Relaxed surfaces of GeAsTe3 (P21/m)

Miller indices refer to the conventional cell with roughly a = 7.2 Å, b = 4.0 Å, c = 10.6 Å, beta = 104.2°. A slab's termination, or an adsorbate's site, needn't be the most stable one. Unless it was free, the lattice is the bulk crystal's, which may come from another functional.

A (10-1) slab (2 As, 2 Ge and 6 Te atoms), relaxed in RPBE:
10
Lattice="3.9784 0 0 0 11.6221 0 0 0 18.322" pbc="T T F"
Te 0.995 2.92 7.126
Te 2.984 6.402 7.505
Te 0.995 10.39 7.735
Ge 2.984 0.882 7.871
As 2.984 4.17 9.025
As 0.995 7.452 9.297
Ge 0.995 10.74 10.451
Te 2.984 1.232 10.587
Te 0.995 5.22 10.817
Te 2.984 8.702 11.196

A (10-1) slab with C added as an adsorbate (4 As, 1 C, 4 Ge and 12 Te atoms), relaxed in RPBE with the first 10 atoms held:
21
Lattice="7.9568 0 0 0 11.6221 0 0 0 18.322" pbc="T T F"
Te 0.995 2.92 5.876
Te 4.973 2.92 5.876
Te 2.984 6.402 6.255
Te 6.962 6.402 6.255
Te 0.995 10.39 6.485
Te 4.973 10.39 6.485
Ge 2.984 0.882 6.621
Ge 6.962 0.882 6.621
As 2.984 4.17 7.775
As 6.962 4.17 7.775
As 4.973 7.396 7.933
As 0.995 7.332 7.994
Ge 0.995 10.364 9.218
Ge 4.973 10.661 9.279
Te 2.854 1.452 9.356
Te 7.092 1.452 9.356
Te 0.995 5.162 9.562
Te 4.973 5.251 9.589
C 0.995 0.574 9.891
Te 2.96 8.775 10.032
Te 6.986 8.775 10.032

A (10-1) slab with C added as an adsorbate (4 As, 1 C, 4 Ge and 12 Te atoms), relaxed in RPBE with the first 10 atoms held:
21
Lattice="7.9568 0 0 0 11.6221 0 0 0 18.322" pbc="T T F"
Te 0.995 2.92 5.876
Te 4.973 2.92 5.876
Te 2.984 6.402 6.255
Te 6.962 6.402 6.255
Te 0.995 10.39 6.485
Te 4.973 10.39 6.485
Ge 2.984 0.882 6.621
Ge 6.962 0.882 6.621
As 2.984 4.17 7.775
As 6.962 4.17 7.775
As 0.995 7.651 7.484
As 4.973 7.433 8.292
Ge 0.994 10.769 9.25
Ge 4.973 10.82 9.195
Te 3.002 1.185 9.343
Te 6.944 1.186 9.343
C 0.995 7.164 9.403
Te 4.973 5.126 9.612
Te 0.995 5.017 9.759
Te 2.813 8.333 10.079
Te 7.132 8.333 10.08

A (10-1) slab (4 As, 4 Ge and 12 Te atoms), relaxed in RPBE with the first 10 atoms held:
20
Lattice="7.9568 0 0 0 11.6221 0 0 0 18.322" pbc="T T F"
Te 0.995 2.92 5.876
Te 4.973 2.92 5.876
Te 2.984 6.402 6.255
Te 6.962 6.402 6.255
Te 0.995 10.39 6.485
Te 4.973 10.39 6.485
Ge 2.984 0.882 6.621
Ge 6.962 0.882 6.621
As 2.984 4.17 7.775
As 6.962 4.17 7.775
As 0.995 7.445 8.03
As 4.973 7.454 8.067
Ge 0.995 10.722 9.204
Ge 4.973 10.729 9.201
Te 2.98 1.222 9.337
Te 6.966 1.222 9.337
Te 0.995 5.235 9.567
Te 4.973 5.226 9.571
Te 2.994 8.704 9.957
Te 6.952 8.704 9.957

A (21-4) slab (12 As, 12 Ge and 36 Te atoms), relaxed in r2SCAN+rVV10:
60
Lattice="10.6163 0 0 -2.7513 13.4066 0 0 0 26.19" pbc="T T F"
Te 5.522 5.699 7.413
Te -0.079 10.716 7.533
Ge 1.738 3.791 7.698
Te 0.932 6.378 7.935
Te 6.505 1.704 8.074
Te 3.775 11.598 8.126
As 2.156 9.501 8.186
As 1.785 13.255 8.204
Te 10.063 2.671 8.701
Ge 5.401 3.76 9.127
Te 4.777 7.681 9.163
Ge 9.424 5.555 9.497
Te 7.663 12.209 9.552
As 1.292 1.01 9.847
Te 3.022 3.642 10.144
Te 8.53 8.202 10.099
As -0.598 10.881 10.178
Ge 2.378 6.508 10.312
Te 1.795 9.249 10.843
Te 1.093 12.996 10.762
Te 6.909 4.536 11.118
Ge 6.308 7.458 11.611
Te 7.447 0.555 11.699
Te 0.178 5.307 11.827
As 9.129 2.726 11.893
Te 5.445 10.035 12.107
As 7.292 12.389 12.345
Ge -0.693 7.926 12.419
Te 0.867 1.332 12.475
Te 3.884 6.259 13.053
Te -1.185 10.842 13.137
Te 4.583 2.362 13.715
As 6.024 4.712 13.845
Ge 3.392 9.175 13.771
Te 7.871 7.066 14.083
As 6.938 0.969 14.297
Te 2.521 11.793 14.363
Te 8.62 3.139 14.491
Ge 7.008 9.642 14.579
Te 6.406 12.565 15.072
Te 0.904 7.852 15.347
Te 1.607 4.104 15.428
Ge 0.321 10.593 15.878
Te 2.429 0.052 16.046
As 3.297 6.22 16.012
Te 4.786 8.899 16.091
As 4.158 2.684 16.343
Te 5.653 4.892 16.638
Ge 3.892 11.546 16.693
Te 8.538 9.42 17.027
Ge -2.702 13.341 17.063
Te 6.003 1.023 17.489
As 0.914 3.846 17.986
As 0.543 7.6 18.004
Te 9.562 1.99 18.116
Te -1.076 5.503 18.064
Te 1.767 10.722 18.255
Ge 0.961 13.31 18.492
Te 2.779 6.385 18.657
Te 7.793 11.402 18.777

A (10-1) slab (4 As, 4 Ge and 12 Te atoms), relaxed in r2SCAN+rVV10:
20
Lattice="3.9336 0 0 0 11.1988 0 0 0 24.8452" pbc="T T F"
Te 0.983 2.802 7.101
Te 2.95 6.28 7.529
Ge 2.95 0.773 7.901
Te 0.983 10.007 7.858
As 2.95 3.994 8.949
As 0.983 7.178 9.325
Te 2.95 1.338 10.525
Ge 0.983 10.521 10.706
Te 0.983 4.923 10.773
Te 2.95 8.396 11.199
Te 0.983 11.083 13.646
Te 2.95 3.357 14.072
Ge 2.95 8.958 14.14
Te 0.983 6.942 14.32
As 2.95 1.103 15.52
As 0.983 4.286 15.896
Ge 0.983 7.508 16.944
Te 2.95 9.472 16.987
Te 0.983 2 17.316
Te 2.95 5.478 17.745

A (213) slab (12 As, 12 Ge and 36 Te atoms), relaxed in r2SCAN+rVV10:
60
Lattice="10.6163 0 0 -3.5791 14.1632 0 0 0 26.563" pbc="T T F"
Te 4.979 13.318 6.924
As 4.254 10.836 7.508
Te 4.007 7.295 7.802
Te 6.292 3.042 8.109
Te -0.155 2.231 8.55
Te 8.153 6.394 8.628
Ge 5.625 5.607 8.843
Te 2.133 11.43 9.009
Ge 8.553 3.834 9.217
As 6.263 13.304 9.193
Te 6.034 10.596 9.411
As 1.782 8.221 9.468
Te 0.77 5.787 9.684
Ge 2.251 3.235 9.898
Te 3.753 0.769 9.971
Ge 5.747 2.412 10.843
Te -0.655 9.269 10.761
Te 4.309 14.042 10.862
Te 4.47 4.873 11.099
As 3.548 11.285 11.219
As -1.275 6.676 11.41
Te 3.177 8.4 11.697
Te 8.459 3.788 11.847
Te -2.526 13.006 11.933
Ge 10.15 1.317 12.026
Ge 3.114 0.597 12.556
Te 1.672 3.004 12.553
Te 1.528 12.195 12.765
Te 6.871 7.608 12.856
As 0.862 9.095 13.052
As 6.176 5.069 13.511
Te 0.166 6.555 13.707
Te 5.509 1.968 13.798
Te 5.365 11.159 14.01
Ge 3.924 13.566 14.007
Ge -3.113 12.846 14.537
Te 9.563 1.158 14.63
Te -1.421 10.375 14.716
Te 3.86 5.763 14.866
As 8.312 7.487 15.153
As 3.489 2.878 15.344
Te 2.568 9.29 15.463
Te 2.728 0.121 15.701
Ge 1.29 11.751 15.72
Te 7.692 4.894 15.802
Te 3.285 13.394 16.592
Ge 4.786 10.929 16.665
Te 6.267 8.376 16.879
As 5.255 5.943 17.095
Te 1.003 3.567 17.152
Ge -1.516 10.329 17.346
As 0.775 0.86 17.37
Te 4.905 2.733 17.554
Ge 1.412 8.556 17.72
Te -1.115 7.769 17.935
Te 7.192 11.932 18.013
Te 0.745 11.121 18.454
Te 3.03 6.868 18.761
As 2.783 3.327 19.055
Te 2.058 0.846 19.639

A (213) slab (18 As, 18 Ge and 54 Te atoms), relaxed in r2SCAN+rVV10:
90
Lattice="10.6163 0 0 -3.5791 14.1632 0 0 0 32.2791" pbc="T T F"
Te 5.024 13.322 6.882
As 4.307 10.828 7.458
Te 3.972 7.281 7.76
Te 6.267 3.104 7.998
Te -0.149 2.26 8.466
Te 8.141 6.442 8.603
Ge 5.619 5.612 8.821
Te 2.163 11.386 8.916
Ge 8.536 3.85 9.114
As 6.222 13.318 9.192
Te 6.031 10.616 9.415
As 1.878 8.214 9.477
Te 0.807 5.804 9.735
Ge 2.242 3.179 9.87
Te 3.714 0.761 9.977
Ge 5.763 2.389 10.832
Te -0.662 9.312 10.795
Te 4.202 14.073 10.78
Te 4.463 4.887 11.08
As 3.473 11.191 11.213
As -1.236 6.689 11.352
Te 8.412 3.793 11.739
Te 3.186 8.45 11.734
Ge 10.044 1.318 11.933
Te -2.557 13.064 11.973
Te 1.605 3.035 12.529
Ge 3.034 0.69 12.613
Te 1.372 12.109 12.666
Te 6.862 7.618 12.88
As 0.639 9.324 13.115
As 6.18 5.042 13.409
Te 5.481 1.91 13.625
Te 0.148 6.58 13.691
Te 5.275 11.238 13.893
Ge 3.681 13.624 13.871
Te 9.361 1.157 14.554
Ge 7.301 13.008 14.575
Te -1.507 10.289 14.672
Te 3.972 5.824 14.873
As 8.455 7.443 15.001
As 3.286 3.066 15.295
Te 2.665 0.185 15.532
Te 7.867 4.745 15.628
Te 2.391 9.411 15.791
Ge 0.842 11.756 15.775
Ge 4.487 11.083 16.504
Te 2.939 13.428 16.488
Te 1.041 3.931 16.651
Te 6.244 8.491 16.747
As 5.623 5.61 16.984
As 0.454 1.233 17.278
Te 4.937 2.852 17.406
Te 6.837 12.55 17.607
Te -0.453 7.519 17.725
Ge -1.971 9.831 17.704
Ge 1.649 9.215 18.408
Te 0.055 11.601 18.386
Te 8.761 2.095 18.588
Te 3.428 6.766 18.655
As 2.729 3.634 18.87
As 4.69 13.515 19.164
Te 2.047 1.058 19.399
Te 3.958 10.73 19.613
Ge 5.875 7.986 19.666
Te 7.304 5.641 19.75
Ge -1.136 7.358 20.346
Te 7.886 9.775 20.306
Te 5.722 0.226 20.545
Te 0.496 4.883 20.54
As -0.471 1.987 20.927
As 1.856 11.648 21.066
Te 4.446 3.789 21.199
Ge 3.145 6.287 21.447
Te 1.127 8.766 21.499
Te 5.992 13.527 21.484
Te 5.195 7.915 22.302
Ge 6.667 5.497 22.409
Te 8.102 2.872 22.544
As 7.031 0.462 22.802
Te -0.701 12.223 22.864
As -0.893 9.521 23.088
Ge 0.373 4.826 23.165
Te 3.166 11.454 23.363
Ge 3.29 3.064 23.458
Te 0.767 2.233 23.676
Te -1.558 6.416 23.814
Te 2.642 5.572 24.281
Te 4.937 1.395 24.519
As 1.023 12.011 24.821
Te 0.305 9.517 25.397

A (011) slab (6 As, 6 Ge and 18 Te atoms), relaxed in r2SCAN+rVV10 with the first 10 atoms held:
30
Lattice="7.1284 0 0 -2.5433 10.9483 0 0 0 24.6337" pbc="T T F"
Te 3.019 1.979 10.801
Te 1.566 8.969 11.385
Te 0.52 5.169 12.029
Ge -0.937 10.629 12.024
Te 6.473 1.226 12.619
As 2.766 6.544 12.558
Te -1.888 8.309 13.238
As 1.819 2.991 13.298
Te 4.065 4.366 13.827
Ge 2.979 9.854 13.833
Te 2.822 1.505 6.758
Te 2.017 10.454 7.472
Te 0.394 6.506 8.258
Te 6.435 2.785 8.806
Ge 1.379 1.237 8.855
As 2.415 7.929 9.034
Te -1.855 9.776 9.519
As 1.491 4.527 9.622
Ge 5.416 0.37 10.1
Te 3.956 5.926 10.071
Te 2.955 0.607 14.593
Te 1.519 7.478 15.036
Te 0.578 3.554 15.725
Ge -1.014 9.079 15.662
As 3.122 5.067 16.219
Te 3.802 10.628 16.315
As 2 1.626 16.865
Te 5.114 6.822 17.062
Ge 2.832 8.303 17.316
Te 4.048 3.058 17.643

A (21-1) slab (8 As, 8 Ge and 24 Te atoms), relaxed in r2SCAN+rVV10:
40
Lattice="10.6163 0 0 -4.6227 10.2452 0 0 0 26.1062" pbc="T T F"
Te 4.36 4.682 6.949
Te 1.91 1.747 7.784
As 5.455 6.468 8.531
Ge 5.596 10.043 8.668
Te 3.5 8.236 8.766
As 3.301 3.664 9.073
Te 5.55 0.766 9.178
Te 1.192 5.216 9.53
Ge 3.024 0.505 9.78
Te -3.186 8.689 10.264
Te 9.193 1.626 10.35
Te 5.129 5.336 10.896
As 2.697 6.654 11.161
Ge 7.144 0.149 11.36
Te 0.371 8.386 11.628
Te 2.858 1.994 11.946
Ge 0.5 0.132 12.347
As 0.323 3.697 12.251
Te -1.887 5.371 12.527
Te 4.317 8.695 12.896
Te 6.463 1.94 13.21
Te 2.05 5.264 13.579
Ge 4.286 0.258 13.759
As -0.16 6.938 13.855
Te -2.694 8.641 14.16
Te -0.207 2.25 14.478
Ge 8.259 0.241 14.746
As 8.083 3.981 14.946
Te 5.651 5.3 15.21
Te 3.349 1.947 15.842
Te 1.587 9.009 15.756
Ge -2.861 10.13 16.326
Te -1.028 5.419 16.576
Te 5.23 9.869 16.928
As -3.137 6.971 17.033
Te 7.28 2.399 17.34
Ge 5.184 0.593 17.438
As 5.325 4.167 17.575
Te -1.747 8.888 18.322
Te 6.42 5.953 19.157

A (111) slab (8 As, 8 Ge and 24 Te atoms), relaxed in r2SCAN+rVV10 with the first 17 atoms held:
40
Lattice="8.1417 0 0 -0.3263 11.2351 0 0 0 25.6486" pbc="T T F"
As 6.698 8.7 10.381
Te 0.852 2.745 11.52
Te 5.019 2.768 11.589
Ge 2.832 0.785 11.826
Ge 7.21 0.647 11.949
Te 6.885 6.289 11.862
Te 2.831 6.379 11.913
Te 4.697 9.899 12.186
Te 0.723 9.922 12.255
As 3.018 3.968 13.394
As 4.798 7.267 13.513
Te 3.118 1.336 14.721
Te 7.093 1.313 14.652
Te 0.931 4.946 15.045
Te 4.984 4.856 14.994
Ge 0.605 10.588 14.958
Ge 4.983 10.45 15.081
As 6.792 6.683 7.292
As 0.622 10.155 7.634
Te 2.906 4.189 8.225
Te 6.962 4.29 8.381
Te 0.682 7.698 8.697
Te 4.788 7.73 8.701
Te 6.658 11.117 8.75
Ge 4.785 2.406 8.775
Ge 1.116 2.273 8.869
Te 2.976 0.081 9.018
As 4.848 5.361 10.307
Te 2.708 8.494 15.321
Te 6.944 8.482 15.37
As 1.393 2.6 16.419
As 2.99 5.823 16.835
Te 4.946 11.031 17.841
Ge 2.869 9.264 17.913
Te 0.841 11.032 17.927
Te 7.076 5.288 17.963
Ge 6.908 9.078 18.004
Te 3.128 3.48 18.136
Te 1.031 6.944 18.75
Te 4.963 6.898 18.778

A (114) slab (12 As, 12 Ge and 36 Te atoms), relaxed in r2SCAN+rVV10:
60
Lattice="8.1417 0 0 -2.7664 18.1532 0 0 0 25.7999" pbc="T T F"
Te 7.134 2.45 6.928
Te 2.954 8.72 7.23
As 4.138 17.992 7.193
Te 6.87 7.93 7.359
Ge 0.484 9.945 8.289
Te -1.638 11.797 8.269
Ge 5.123 9.62 8.371
Te -1.952 17.617 8.775
Te 2.485 11.991 8.884
As 0.543 2.421 9.021
Te 0.737 5.211 9.093
Te 2.288 17.935 9.096
Te 4.782 5.134 9.208
As 2.388 14.677 9.154
Ge 6.773 6.841 9.915
Ge 2.889 7.019 9.925
Te 4.418 14.771 10.837
Te 4.661 9.016 10.891
Te 0.697 9.071 10.884
Te 0.411 14.811 10.909
As 4.235 17.58 10.892
As 0.659 11.982 11.046
Te 6.995 2.397 11.084
Te 2.901 2.349 11.198
Ge 4.655 4.422 11.823
Ge 0.981 4.196 11.983
Te 2.769 6.246 12.66
Te 6.898 6.138 12.847
As -1.37 9.103 12.861
Te -1.531 11.926 12.918
Te 2.565 11.921 12.882
As 2.405 14.743 12.939
Te 2.279 17.709 12.953
Te -1.734 17.601 13.14
Ge 2.82 1.498 13.817
Ge 7.287 1.271 13.977
Te 0.9 3.344 14.602
Te 4.948 3.297 14.716
As 0.376 11.865 14.754
As 4.941 6.267 14.908
Te 0.624 9.035 14.891
Te 0.338 14.775 14.916
Te 4.516 14.831 14.909
Te 4.758 9.076 14.962
Ge -1.854 16.827 15.875
Ge 2.403 17.006 15.885
Te 7.161 0.559 16.592
As -1.353 9.17 16.646
Te 3.064 0.482 16.707
Te 6.888 5.912 16.704
As 3.258 3.273 16.778
Te -1.451 11.856 16.916
Te 2.987 6.229 17.025
Ge 4.053 14.227 17.429
Te 2.673 12.049 17.531
Ge 0.551 13.901 17.511
Te 2.307 15.916 18.44
As 5.038 5.855 18.607
Te -1.919 15.127 18.57
Te 4.808 3.244 18.872

A (110) slab (8 As, 8 Ge and 24 Te atoms), relaxed in r2SCAN+rVV10:
40
Lattice="8.1417 0 0 -2.2268 10.2908 0 0 0 27.9158" pbc="T T F"
Te 2.786 5.595 6.985
Te 4.427 1.431 7.64
Te 0.589 2.406 7.888
As 4.544 6.973 8.403
Ge 6.691 0.374 8.885
Ge 2.31 0.784 8.986
As 2.633 3.944 8.977
Te 2.802 8.539 9.656
Te -1.069 8.843 9.671
Te 4.977 5.257 10.339
Te 0.852 5.291 10.511
Te 6.886 1.616 11.305
Te 3.032 1.708 11.379
As 2.875 6.488 11.764
Ge -1.372 10.151 12.063
Ge 3.016 9.998 12.45
As 1.061 3.343 12.708
Te 0.872 8.118 13.153
Te 5.073 8.273 13.164
Te 3.104 4.615 13.854
Te -0.99 4.854 14.061
Te 5.183 1.195 14.752
Te 1.242 1.351 14.763
As 1.053 6.125 15.208
Ge 5.013 9.761 15.466
Ge 1.259 9.608 15.853
As 7.381 2.98 16.152
Te -0.919 7.76 16.537
Te 3.369 7.852 16.611
Te 1.262 4.178 17.405
Te 5.278 4.211 17.577
Te 3.182 0.626 18.245
Te 7.453 0.929 18.26
As -0.519 5.525 18.939
Ge -0.196 8.684 18.93
Ge 3.564 9.094 19.031
As 5.712 2.496 19.513
Te 1.525 7.063 20.028
Te 5.829 8.038 20.276
Te -0.672 3.874 20.931

A (310) slab (12 As, 12 Ge and 36 Te atoms), relaxed in r2SCAN+rVV10 with the first 22 atoms held:
60
Lattice="10.529 0 0 1.7219 13.6787 0 0 0 25.9166" pbc="T T F"
Ge 10.177 0.056 10.83
Ge 10.881 6.732 11.108
Te 1.801 4.357 11.27
Te 2.683 11.136 11.373
As 4.76 13.197 11.747
Te 5.647 8.521 11.945
Te 4.882 1.66 11.983
As 7.491 10.663 12.181
Te 9.568 12.723 12.555
Te 8.728 5.824 12.657
Ge 10.177 3.449 12.819
Ge 10.881 10.125 13.098
Te 1.801 7.75 13.26
Te 0.961 0.851 13.362
As 3.038 2.912 13.736
Te 5.647 11.915 13.934
Te 4.882 5.053 13.972
As 5.769 0.377 14.17
Te 7.846 2.438 14.544
Te 8.728 9.217 14.646
Ge 10.177 6.843 14.808
Ge 10.881 13.519 15.087
Te 2.681 4.047 7.019
Ge 2.171 13.507 7.04
Te 3.425 11.102 7.189
Te 5.012 2.969 7.925
As 4.622 6.646 7.902
Te 6.502 8.545 8.015
As 9.368 3.466 8.438
Te 9.658 6.041 8.514
Te 10.509 12.864 8.498
Ge 1.418 10.533 8.885
Ge 1.201 3.209 9.006
Te 1.922 0.726 9.184
Te 2.723 7.804 9.259
As 4.687 9.875 9.747
Te 5.572 4.991 9.759
Te 6.623 11.931 10.003
As 7.544 7.384 10.227
Te 9.462 9.278 10.478
Te 8.57 2.5 10.735
Te 1.959 11.074 15.182
Te 1.067 4.296 15.439
As 2.985 6.19 15.689
Te 3.906 1.644 15.914
As 5.842 3.7 16.169
Te 4.957 8.583 16.158
Te 7.806 5.77 16.657
Te 8.607 12.848 16.732
Ge 9.328 10.365 16.91
Ge 9.111 3.042 17.032
Te 10.549 0.71 17.419
Te 11.4 7.533 17.402
As 11.69 10.109 17.479
Te 4.027 5.029 17.902
As 5.907 6.928 18.014
Te 5.517 10.606 17.992
Te 7.104 2.472 18.728
Ge 8.358 0.068 18.876
Te 7.848 9.528 18.897

A (011) slab (10 As, 10 Ge and 30 Te atoms), relaxed in r2SCAN+rVV10:
50
Lattice="7.1284 0 0 -2.5433 10.9483 0 0 0 31.9954" pbc="T T F"
Te -1.711 9.245 7.227
As 1.877 3.992 7.337
Te 3.835 5.743 7.515
Ge 3.264 10.824 7.552
Te 3.12 1.93 8.469
Te 1.703 8.991 8.924
Te 0.61 5.018 9.433
Ge -0.756 10.366 9.43
Te 6.593 1.035 9.945
As 2.884 6.372 9.957
As 1.95 2.729 10.863
Te -1.796 8.187 10.859
Ge 3.086 9.733 11.292
Te 4.081 4.289 11.379
Te 3.101 0.53 12.072
Te 1.57 7.557 12.586
Te 0.519 3.679 13.234
Ge -0.922 9.123 13.324
As 2.733 5.088 13.728
Te 3.951 10.733 13.776
As 1.817 1.556 14.536
Te 5.234 6.854 14.543
Ge 2.939 8.431 15.028
Te 4.054 2.962 15.069
Te 0.51 10.065 15.73
Te 1.532 6.178 16.266
Te 0.531 2.333 16.926
Ge -0.897 7.813 16.968
As 2.768 3.739 17.459
Te 3.936 9.389 17.453
Te 5.219 5.51 18.22
As 1.852 0.207 18.267
Ge 2.964 7.12 18.671
Te 4.066 1.616 18.761
Te 0.472 8.686 19.409
Te 1.484 4.765 19.924
Te 0.504 1.006 20.617
Ge -1.044 6.51 20.703
As 2.635 2.566 21.132
Te 3.838 8.057 21.137
As -0.842 9.871 22.038
Te 5.12 4.26 22.05
Te 3.975 0.277 22.562
Ge 2.797 5.877 22.566
Te 0.339 7.252 23.072
Te 1.465 3.365 23.527
Ge -1.223 5.419 24.443
Te -1.794 10.5 24.481
As 2.708 1.303 24.658
Te 3.753 6.999 24.769

A (31-2) slab (12 As, 12 Ge and 36 Te atoms), relaxed in r2SCAN+rVV10 with the first 28 atoms held:
60
Lattice="11.8696 0 0 5.2052 12.0689 0 0 0 28.2616" pbc="T T F"
As 3.461 1.799 11.51
Te 11.444 4.96 11.771
Te 8.197 10.976 11.855
Ge 0.326 0.193 11.976
Ge 8.936 6.06 12.285
Te 6.271 7.345 12.407
Te 9.688 1.293 12.491
As 5.801 4.454 12.752
Te 5.597 1.652 13.132
Te 14.231 7.728 13.13
As 2.158 4.925 13.51
Te 10.14 8.086 13.771
Te 1.688 2.034 13.855
Ge 10.892 3.319 13.976
Ge 7.632 9.186 14.285
Te 4.967 10.472 14.407
Te 8.385 4.419 14.49
As 4.498 7.58 14.752
Te 4.294 4.778 15.132
Te 12.927 10.854 15.13
As 12.724 8.051 15.509
Te 8.837 11.213 15.771
Te 12.254 5.16 15.855
Ge 9.589 6.446 15.976
Ge 1.124 0.244 16.285
Te 10.328 1.529 16.407
Te 7.081 7.546 16.49
As 15.064 10.707 16.752
Te 11.237 10.494 6.836
Te 7.516 10.842 7.545
Te 8.758 1.104 8.3
As 13.394 10.555 8.333
Ge 16.571 12.052 8.254
As 9.9 10.897 9.032
Te 4.955 1.491 9.093
Te 12.67 1.885 9.672
Te 7.171 7.38 9.689
Ge 6.819 9.905 9.842
Te 16.156 10.316 10.332
Ge 10.251 2.934 10.415
Te 7.391 4.05 10.36
As 7.109 1.333 10.717
Te 12.285 10.404 10.689
Te 3.59 4.606 11.195
Te 14.935 7.9 17.066
As 11.416 11.172 17.544
Te 6.239 2.101 17.573
Ge 8.274 9.571 17.847
Te 2.369 2.19 17.93
Te 11.133 8.456 17.902
Ge 11.706 2.6 18.42
Te 11.353 5.126 18.572
Te 5.855 10.62 18.59
As 8.625 1.609 19.23
Te 13.57 11.015 19.169
As 5.131 1.951 19.928
Ge 1.954 0.454 20.007
Te 9.767 11.401 19.961
Te 11.009 1.663 20.717
Te 7.288 2.011 21.426

A (31-2) slab (18 As, 18 Ge and 54 Te atoms), relaxed in r2SCAN+rVV10 with the first 26 atoms held:
90
Lattice="11.8696 0 0 5.2052 12.0689 0 0 0 34.2613" pbc="T T F"
Te 8.385 4.419 14.49
As 4.498 7.58 14.752
Te 4.294 4.778 15.132
Te 12.927 10.854 15.13
As 12.724 8.051 15.509
Te 8.837 11.213 15.771
Te 12.254 5.16 15.855
Ge 9.589 6.446 15.976
Ge 1.124 0.244 16.285
Te 10.328 1.529 16.407
Te 7.081 7.546 16.49
As 15.064 10.707 16.752
Te 6.419 1.911 17.13
Te 14.86 7.904 17.132
As 11.42 11.178 17.509
Te 2.328 2.27 17.771
Te 10.95 8.287 17.854
Ge 8.285 9.572 17.976
Ge 11.69 3.37 18.285
Te 9.024 4.656 18.407
Te 5.777 10.672 18.49
As 8.555 1.764 18.752
Te 5.115 5.038 19.129
Te 13.556 11.031 19.132
As 4.911 2.235 19.509
Te 12.894 5.396 19.771
Te 10.879 9.919 6.796
Te 7.262 10.912 7.537
Te 8.369 0.599 7.917
As 13.08 10.074 8.215
Ge 16.161 11.857 8.167
Te 4.829 1.353 8.893
As 9.64 10.772 8.918
Te 12.045 1.975 9.25
Te 6.858 7.293 9.583
Ge 6.527 9.837 9.777
Te 7.776 3.817 9.997
As 7.026 1.071 10.389
Te 15.889 10.278 10.392
Te 12.054 10.241 10.622
Ge 10.144 2.948 10.705
Te 3.638 4.475 11.11
As 3.259 1.708 11.407
Te 8.071 10.78 11.699
Te 11.455 4.951 11.753
Ge 0.083 0.007 12.183
Ge 8.93 6.012 12.348
Te 6.235 7.192 12.306
Te 9.485 1.247 12.603
As 5.701 4.233 12.77
Te 5.44 1.412 12.859
Te 14.209 7.705 13.153
As 2.1 4.851 13.549
Te 10.177 8.033 13.722
Te 1.699 1.999 13.791
Ge 10.851 3.227 14.127
Ge 7.704 9.2 14.287
Te 4.968 10.434 14.409
Te 9.646 11.451 19.853
Ge 1.705 0.616 19.974
Ge 10.427 6.589 20.134
Te 11.102 1.783 20.539
Te 7.71 7.817 20.471
As 7.309 4.965 20.712
Te 7.069 2.11 21.108
Te 3.968 8.404 21.402
As 3.708 5.583 21.492
Te 11.793 8.569 21.659
Ge 12.348 3.804 21.913
Te 3.174 2.624 21.955
Ge 9.326 9.809 22.078
Te 9.823 4.865 22.508
Te 6.543 11.104 22.563
As 6.149 8.108 22.854
Te 5.771 5.341 23.151
Ge 11.135 6.868 23.556
Te 14.43 11.643 23.64
As 14.253 8.745 23.872
Te 10.595 11.606 23.869
Te 13.502 5.998 24.265
Ge 8.087 12.048 24.484
Te 2.551 2.523 24.678
Te 9.233 7.84 25.012
As 4.974 11.113 25.343
Te 4.58 8.462 25.368
As 13.403 11.811 26.046
Ge 10.322 10.028 26.094
Te 12.909 9.217 26.345
Te 7.352 10.973 26.724
Te 15.604 11.966 27.465
